Relaxed structures: P-3m1 PtSe2(0001) on Pm-3m RuAl(110)

8 cells of PtSe2(0001) on 8 of RuAl(110), with [1-540] along [1-13]; the film is strained by +4.9% and −0.7% in the plane and −2.9% along its normal. The learned potential PET-MAD placed the film on the substrate, for up to three pairs of terminations. DFT then relaxed up to 6 Å on each side of the interface, with the rest of the substrate held and the rest of the film rigid, and the same atoms of each slab alone.

The interface (48 Al, 24 Pt, 48 Ru and 48 Se atoms), relaxed in r2SCAN+rVV10:
168
Lattice="-8.9359 -4.2124 0 5.9573 -8.4249 0 0 0 40.32" pbc="T T F"
Ru -2.975 -10.534 7.45
Ru 0.003 -10.534 7.45
Ru -5.954 -6.322 7.45
Ru -2.975 -6.322 7.45
Ru 0.003 -6.322 7.45
Ru 2.982 -6.322 7.45
Ru -2.975 -2.109 7.45
Ru 0.003 -2.109 7.45
Al -4.465 -8.428 7.483
Al -1.486 -8.428 7.483
Al 1.492 -8.428 7.483
Al 4.471 -8.428 7.483
Al -7.444 -4.215 7.483
Al -4.465 -4.215 7.483
Al -1.486 -4.215 7.483
Al 1.492 -4.215 7.483
Al -1.487 -10.535 9.522
Al -4.466 -6.323 9.522
Al -1.487 -6.323 9.522
Al 1.491 -6.323 9.522
Al 4.47 -6.323 9.522
Al -4.466 -2.11 9.522
Al -1.487 -2.11 9.522
Al 1.491 -2.11 9.522
Ru -2.977 -8.429 9.556
Ru 0.002 -8.429 9.556
Ru 2.98 -8.429 9.556
Ru -5.955 -4.217 9.556
Ru -2.977 -4.217 9.556
Ru 0.002 -4.217 9.556
Ru 2.98 -4.217 9.556
Ru 0.002 -0.004 9.556
Ru -2.977 -10.533 11.625
Ru 0.001 -10.533 11.625
Al -4.467 -8.427 11.641
Al -1.488 -8.427 11.641
Al 1.491 -8.427 11.641
Al 4.469 -8.427 11.641
Ru -5.956 -6.32 11.625
Ru -2.977 -6.32 11.625
Ru 0.001 -6.32 11.625
Ru 2.98 -6.32 11.625
Al -7.445 -4.214 11.641
Al -4.467 -4.214 11.641
Al -1.488 -4.214 11.641
Al 1.491 -4.214 11.641
Ru -2.977 -2.108 11.625
Ru 0.001 -2.108 11.625
Al -4.467 -10.53 13.72
Al -1.472 -10.54 13.736
Ru -2.962 -8.433 13.745
Ru 2.965 -8.425 13.735
Al -4.467 -6.329 13.726
Al -1.487 -6.327 13.736
Al 1.474 -6.319 13.729
Ru -8.925 -4.215 13.74
Ru -0.015 -4.215 13.747
Ru 2.973 -4.211 13.737
Al -4.469 -2.114 13.739
Al -1.494 -2.103 13.726
Al 1.491 -2.108 13.726
Ru 0.004 -8.436 13.757
Ru -5.951 -4.217 13.758
Ru -2.983 -4.219 13.754
Ru -2.967 -10.539 15.803
Al -4.471 -8.439 15.829
Al 4.463 -8.415 15.809
Ru -5.959 -6.317 15.824
Ru -2.992 -6.34 15.823
Ru 2.971 -6.315 15.792
Al 1.461 -4.221 15.829
Ru -2.974 -2.101 15.829
Ru -0.002 -2.11 15.809
Ru 0.02 -10.546 15.875
Al -1.453 -8.44 15.89
Al 1.475 -8.425 15.893
Ru -0.014 -6.33 15.852
Al -7.418 -4.219 15.885
Al -4.468 -4.225 15.896
Al -1.5 -4.22 15.874
Al -4.478 -10.481 17.8
Al -1.469 -10.526 17.821
Al -4.487 -6.436 17.835
Al -1.558 -6.362 17.827
Al 1.505 -6.318 17.818
Al -4.414 -2.103 17.833
Al 1.469 -2.139 17.813
Al -1.496 -2.045 17.798
Ru -8.903 -4.203 17.946
Ru -2.967 -8.495 17.998
Ru 3.063 -8.354 17.989
Ru -3.037 -4.249 18.044
Ru -0.071 -4.239 18.008
Ru 2.897 -4.217 17.96
Ru 0.071 -8.41 18.134
Ru -5.952 -4.263 18.233
Se -0.147 -6.551 20.029
Se -7.766 -4.495 20.044
Se -1.165 -3.164 20.002
Se -4.051 -5.258 20.102
Se 0.802 -10.052 20.251
Se -2.904 -9.029 20.33
Se 3.415 -7.606 20.287
Se 2.47 -3.941 20.283
Pt -3.366 -11.277 21.496
Pt -5.655 -3.816 21.467
Pt 0.789 -2.377 21.457
Pt 2.946 -9.653 21.566
Pt -0.805 -8.574 21.617
Pt -4.465 -7.541 21.616
Pt 1.884 -6.018 21.571
Pt -1.885 -4.978 21.566
Se -3.482 -3.345 22.719
Se -0.826 -0.836 22.654
Se -1.294 -10.786 22.774
Se -4.963 -9.677 22.831
Se -6.055 -5.925 22.755
Se 0.267 -4.478 22.758
Se 1.29 -8.065 22.871
Se -2.348 -7.012 22.854
Se 0.945 -10.295 25.213
Se -2.778 -9.242 25.213
Se 3.551 -7.662 25.213
Se -0.172 -6.609 25.213
Se -3.895 -5.556 25.213
Se -7.619 -4.503 25.213
Se 2.434 -3.976 25.213
Se -1.289 -2.923 25.213
Pt -3.261 -11.366 26.476
Pt -0.654 -8.734 26.476
Pt -4.378 -7.681 26.476
Pt 1.952 -6.101 26.476
Pt -1.771 -5.048 26.476
Pt -5.494 -3.995 26.476
Pt 0.835 -2.415 26.476
Pt -2.888 -1.362 26.476
Se -1.135 -10.859 27.738
Se -4.858 -9.806 27.738
Se 1.471 -8.226 27.738
Se -2.252 -7.173 27.738
Se -5.975 -6.12 27.738
Se 0.354 -4.54 27.738
Se -3.369 -3.487 27.738
Se -0.763 -0.854 27.738
Se 1.05 -10.415 30.385
Se -2.674 -9.362 30.385
Se 3.656 -7.782 30.385
Se -0.067 -6.729 30.385
Se -3.791 -5.676 30.385
Se -7.514 -4.623 30.385
Se 2.539 -4.097 30.385
Se -1.184 -3.043 30.385
Pt -3.151 -11.491 31.633
Pt -0.544 -8.858 31.633
Pt -4.267 -7.805 31.633
Pt 2.062 -6.226 31.633
Pt -1.661 -5.172 31.633
Pt -5.384 -4.119 31.633
Pt 0.945 -2.54 31.633
Pt -2.778 -1.486 31.633
Se -1.022 -10.988 32.899
Se -4.746 -9.935 32.899
Se 1.584 -8.355 32.899
Se -2.139 -7.302 32.899
Se -5.863 -6.249 32.899
Se 0.467 -4.67 32.899
Se -3.256 -3.616 32.899
Se -0.65 -0.984 32.899

The strained slab of P-3m1 PtSe2(0001) alone (24 Pt and 48 Se atoms), relaxed in r2SCAN+rVV10:
72
Lattice="-8.9359 -4.2124 0 5.9573 -8.4249 0 0 0 25.92" pbc="T T F"
Se 0.837 -10.209 6.536
Se -2.886 -9.156 6.536
Se 3.443 -7.576 6.535
Se -0.281 -6.522 6.535
Se -4.004 -5.47 6.536
Se -7.726 -4.417 6.535
Se 2.327 -3.892 6.537
Se -1.397 -2.837 6.536
Pt -3.364 -11.285 7.802
Pt 2.965 -9.705 7.802
Pt -0.757 -8.651 7.802
Pt -4.481 -7.599 7.802
Pt 1.849 -6.018 7.801
Pt -1.875 -4.966 7.802
Pt -5.598 -3.913 7.802
Pt 0.732 -2.333 7.802
Se -1.236 -10.782 9.052
Se -4.959 -9.729 9.052
Se 1.371 -8.148 9.052
Se -2.353 -7.095 9.052
Se -6.076 -6.043 9.052
Se 0.253 -4.463 9.051
Se -3.47 -3.41 9.053
Se -0.863 -0.777 9.052
Se 0.948 -10.331 11.699
Se -2.775 -9.277 11.699
Se 3.555 -7.698 11.699
Se -0.169 -6.645 11.699
Se -3.892 -5.591 11.699
Se -7.615 -4.538 11.699
Se 2.438 -4.012 11.699
Se -1.286 -2.959 11.699
Pt -3.257 -11.402 12.962
Pt -0.651 -8.769 12.962
Pt -4.374 -7.716 12.962
Pt 1.956 -6.137 12.962
Pt -1.768 -5.083 12.962
Pt -5.491 -4.03 12.962
Pt 0.839 -2.451 12.962
Pt -2.885 -1.397 12.962
Se -1.132 -10.895 14.225
Se -4.855 -9.841 14.225
Se 1.475 -8.262 14.225
Se -2.249 -7.209 14.225
Se -5.972 -6.156 14.225
Se 0.358 -4.576 14.225
Se -3.366 -3.523 14.225
Se -0.759 -0.89 14.225
Se 1.053 -10.451 16.871
Se -2.67 -9.398 16.871
Se 3.659 -7.818 16.871
Se -0.064 -6.765 16.871
Se -3.787 -5.712 16.871
Se -7.51 -4.659 16.871
Se 2.542 -4.132 16.871
Se -1.181 -3.079 16.871
Pt -3.147 -11.527 18.119
Pt -0.541 -8.894 18.119
Pt -4.264 -7.841 18.119
Pt 2.066 -6.261 18.119
Pt -1.658 -5.208 18.119
Pt -5.381 -4.155 18.119
Pt 0.949 -2.575 18.119
Pt -2.775 -1.522 18.119
Se -1.019 -11.024 19.385
Se -4.742 -9.971 19.385
Se 1.587 -8.391 19.385
Se -2.136 -7.338 19.385
Se -5.859 -6.285 19.385
Se 0.47 -4.705 19.385
Se -3.253 -3.652 19.385
Se -0.646 -1.019 19.385
